Relaxed point defects in SiC (P63mc)

Each is one defect in a periodic cell, named by the atoms that it adds and removes. Nearby atoms may have rearranged, and its site needn't be the most stable one. Unless it was free, the lattice is the bulk crystal's, which may come from another functional.

One interstitial Cd atom (C48CdSi48, charge +2), loosely relaxed in r2SCAN:
97
Lattice="0 0 10.0762 9.233 5.3307 0 0 10.6613 0" pbc="T T T"
Si 0.002 5.32 0.014
Si 3.093 5.319 0.014
Si 6.166 5.332 0.015
Si 4.617 7.986 0.014
Si 6.163 10.663 0.014
Si 7.711 13.317 0.015
C 1.546 7.863 1.848
C 7.592 8.053 1.848
C 4.734 13.383 1.85
C 1.548 2.698 1.861
C 3.099 5.308 1.904
C 6.172 5.343 1.905
C 4.605 7.986 1.904
C 3.119 10.635 1.863
C 9.228 10.639 1.904
C 6.155 10.673 1.905
C 7.722 13.317 1.905
C 9.208 15.966 1.862
Si 9.055 7.207 2.39
Si 1.546 9.552 2.394
Si 3.27 12.537 2.394
Si 1.546 4.455 2.535
Si 4.647 4.466 2.537
Si 3.099 7.064 2.537
Si 6.123 7.105 2.538
Si 4.64 9.756 2.536
Si 7.677 9.797 2.538
Si 6.201 12.435 2.538
Si 9.224 12.395 2.537
Si 7.685 15.086 2.536
Cd 1.546 11.546 3.495
C 4.633 4.444 4.426
C 1.547 4.469 4.431
C 0.005 7.089 4.426
C 3.089 7.088 4.425
C 6.152 7.103 4.426
C 4.654 9.749 4.432
C 7.694 9.774 4.426
C 6.176 12.434 4.427
C 7.672 15.08 4.432
C 9.15 7.153 4.5
C 1.546 9.661 4.495
C 3.178 12.485 4.497
Si 3.103 5.327 5.06
Si 6.153 5.336 5.06
Si 1.548 7.917 5.085
Si 4.62 7.973 5.06
Si 7.64 8.025 5.086
Si 6.175 10.666 5.059
Si 9.226 10.658 5.06
Si 7.708 13.304 5.06
Si 4.689 13.356 5.086
Si 1.549 2.785 5.167
Si 3.195 10.593 5.163
Si 9.132 15.923 5.166
C 0.004 5.321 6.94
C 3.093 5.32 6.94
C 6.165 5.33 6.94
C 4.62 7.986 6.94
C 6.164 10.661 6.94
C 7.709 13.317 6.94
C 1.549 2.672 6.995
C 1.548 7.967 6.958
C 7.684 8.001 6.959
C 3.097 10.648 6.993
C 4.645 13.33 6.959
C 9.231 15.979 6.994
Si 3.11 3.559 7.587
Si 1.549 6.188 7.575
Si 4.627 6.212 7.577
Si 7.683 6.226 7.587
Si 0.011 8.853 7.586
Si 3.087 8.854 7.586
Si 6.143 8.89 7.574
Si 9.222 8.891 7.587
Si 1.549 11.543 7.585
Si 7.704 11.543 7.576
Si 4.647 11.555 7.587
Si 6.187 14.221 7.575
C 3.104 3.549 9.469
C 1.549 6.181 9.457
C 4.627 6.213 9.47
C 7.695 6.227 9.469
C 0.016 8.864 9.468
C 3.081 8.864 9.468
C 6.137 8.894 9.456
C 9.228 8.88 9.469
C 1.549 11.543 9.466
C 7.703 11.544 9.47
C 4.635 11.556 9.469
C 6.193 14.225 9.457
Si 1.549 2.668 10.049
Si 1.548 7.947 10.043
Si 7.667 8.012 10.043
Si 4.662 13.34 10.044
Si 0.001 10.65 10.05
Si 3.095 10.65 10.051

One interstitial Cd atom (C48CdSi48), loosely relaxed in r2SCAN:
97
Lattice="0 0 10.0762 9.233 5.3307 0 0 10.6613 0" pbc="T T T"
Si 0.025 5.317 0.011
Si 7.705 7.969 0.023
Si 6.179 10.66 0.014
Si 7.731 13.307 0.007
C 2.004 2.938 1.706
C 6.089 5.293 1.82
C 4.536 8.064 1.847
C 0.034 10.392 1.779
C 0.013 5.306 1.896
C 3.138 5.405 1.871
C 1.56 7.947 1.882
C 7.537 8.015 1.921
C 3.092 10.677 1.878
C 6.168 10.671 1.896
C 4.738 13.312 1.87
C 7.726 13.311 1.889
Cd 0.463 1.77 2.128
Si 5.957 7.096 2.385
Si 4.616 4.419 2.48
Si 1.619 4.513 2.484
Si 7.684 4.465 2.522
Si 0.012 7.098 2.508
Si 3.077 7.125 2.503
Si 1.561 9.719 2.493
Si 4.623 9.807 2.504
Si 7.685 9.768 2.533
Si 6.221 12.433 2.51
Si 3.205 12.474 2.475
Si 7.871 6.642 3.37
C 1.556 4.441 4.386
C 4.621 4.424 4.386
C 0.03 7.096 4.407
C 3.111 7.108 4.395
C 6.191 7.095 4.397
C 1.558 9.766 4.403
C 4.636 9.777 4.399
C 7.709 9.797 4.438
C 3.084 12.437 4.38
C 6.172 12.424 4.403
C 7.705 15.037 4.458
C 9.17 7.094 4.6
Si 1.55 2.672 5.02
Si 0.035 5.336 5.037
Si 3.098 5.329 5.012
Si 1.565 7.987 5.027
Si 4.623 8.019 5.039
Si 3.092 10.664 5.017
Si 6.161 10.673 5.045
Si 4.635 13.312 5.015
Si 6.15 5.265 5.058
Si 0.027 10.588 5.116
Si 7.714 13.27 5.06
Si 7.696 8.115 5.204
C 1.565 2.664 6.915
C 0.026 5.316 6.927
C 3.105 5.336 6.888
C 6.173 5.318 6.929
C 1.565 7.979 6.906
C 4.637 8 6.921
C 3.098 10.66 6.905
C 6.172 10.652 6.931
C 4.651 13.312 6.891
C 7.72 13.287 6.932
C 7.69 8.005 7.018
C 0.024 10.626 6.971
Si 3.135 3.564 7.505
Si 1.569 6.206 7.549
Si 4.634 6.221 7.541
Si 3.086 8.885 7.541
Si 4.636 11.546 7.549
Si 6.189 14.187 7.546
Si 0.036 3.554 7.588
Si 7.713 6.198 7.579
Si 0.024 8.837 7.556
Si 6.152 8.896 7.6
Si 1.571 11.545 7.557
Si 7.718 11.528 7.573
C 3.185 3.593 9.358
C 1.569 6.201 9.443
C 4.645 6.242 9.423
C 0.03 8.829 9.413
C 3.083 8.891 9.428
C 4.644 11.546 9.443
C 1.574 11.564 9.441
C 6.206 14.194 9.426
C 0.04 3.539 9.477
C 7.718 6.194 9.46
C 6.169 8.887 9.473
C 7.721 11.528 9.459
Si 1.675 2.726 9.996
Si 6.161 5.305 10.043
Si 4.611 8.014 10.043
Si 0.032 10.593 10.035
Si 3.125 5.343 10.059
Si 1.559 7.975 10.071
Si 3.097 10.665 10.067
Si 4.673 13.327 10.058

One interstitial Cd atom (C48CdSi48, charge +1, atomic moments summing to 0.5 μB), loosely relaxed in r2SCAN:
97
Lattice="0 0 10.0762 9.233 5.3307 0 0 10.6613 0" pbc="T T T"
Si 0.025 5.316 0.003
Si 7.702 7.974 0.014
Si 6.176 10.662 0.004
C 1.983 2.913 1.713
C 6.13 5.311 1.848
C 4.528 8.06 1.844
C 0.004 10.412 1.811
C 0.016 5.297 1.891
C 3.144 5.397 1.87
C 1.554 7.952 1.879
C 7.526 8.008 1.919
C 3.083 10.675 1.88
C 6.164 10.661 1.89
C 4.732 13.319 1.869
C 7.72 13.262 1.869
Cd 0.394 1.824 2.195
Si 5.964 7.131 2.367
Si 4.624 4.424 2.491
Si 1.625 4.502 2.482
Si 0.02 7.08 2.503
Si 3.072 7.122 2.5
Si 1.554 9.724 2.503
Si 4.616 9.805 2.501
Si 7.685 9.764 2.534
Si 6.205 12.416 2.504
Si 3.197 12.469 2.476
Si 7.69 15.016 2.454
Si 7.84 6.528 3.443
C 1.556 4.44 4.385
C 4.622 4.428 4.392
C 7.712 4.456 4.407
C 0.029 7.108 4.4
C 3.115 7.106 4.392
C 6.216 7.082 4.385
C 1.565 9.764 4.41
C 4.644 9.774 4.396
C 7.712 9.797 4.436
C 3.089 12.435 4.381
C 6.178 12.44 4.397
C 9.168 7.083 4.607
Si 1.558 2.672 5.025
Si 0.037 5.339 5.037
Si 3.094 5.328 5.019
Si 1.57 7.984 5.03
Si 4.625 8.016 5.032
Si 3.101 10.665 5.023
Si 6.167 10.68 5.043
Si 4.633 13.314 5.019
Si 7.72 13.295 5.042
Si 6.127 5.27 5.077
Si 0.064 10.597 5.14
Si 7.708 8.121 5.206
C 1.565 2.664 6.917
C 0.026 5.321 6.923
C 3.106 5.338 6.893
C 6.18 5.324 6.932
C 1.568 7.981 6.908
C 4.648 7.998 6.91
C 3.102 10.659 6.908
C 6.172 10.659 6.925
C 4.652 13.317 6.893
C 7.722 13.31 6.916
C 7.694 8.009 7.016
C 0.028 10.627 6.979
Si 3.133 3.565 7.509
Si 1.569 6.207 7.549
Si 4.635 6.222 7.543
Si 3.092 8.884 7.539
Si 6.186 14.195 7.547
Si 0.039 3.558 7.588
Si 7.72 6.205 7.58
Si 0.031 8.842 7.563
Si 6.157 8.903 7.594
Si 1.576 11.547 7.564
Si 7.718 11.535 7.557
Si 4.637 11.551 7.55
C 3.176 3.589 9.363
C 1.568 6.201 9.443
C 4.648 6.239 9.428
C 0.03 8.837 9.424
C 3.085 8.889 9.426
C 4.642 11.549 9.443
C 7.72 11.529 9.444
C 1.57 11.56 9.45
C 6.205 14.203 9.43
C 0.038 3.538 9.476
C 7.722 6.201 9.459
C 6.167 8.89 9.467
Si 1.666 2.717 10.002
Si 6.172 5.317 10.041
Si 4.611 8.015 10.037
Si 0.028 10.608 10.045
Si 3.122 5.34 10.055
Si 1.561 7.974 10.067
Si 3.098 10.664 10.067
Si 4.668 13.329 10.055
Si 7.728 13.298 10.06
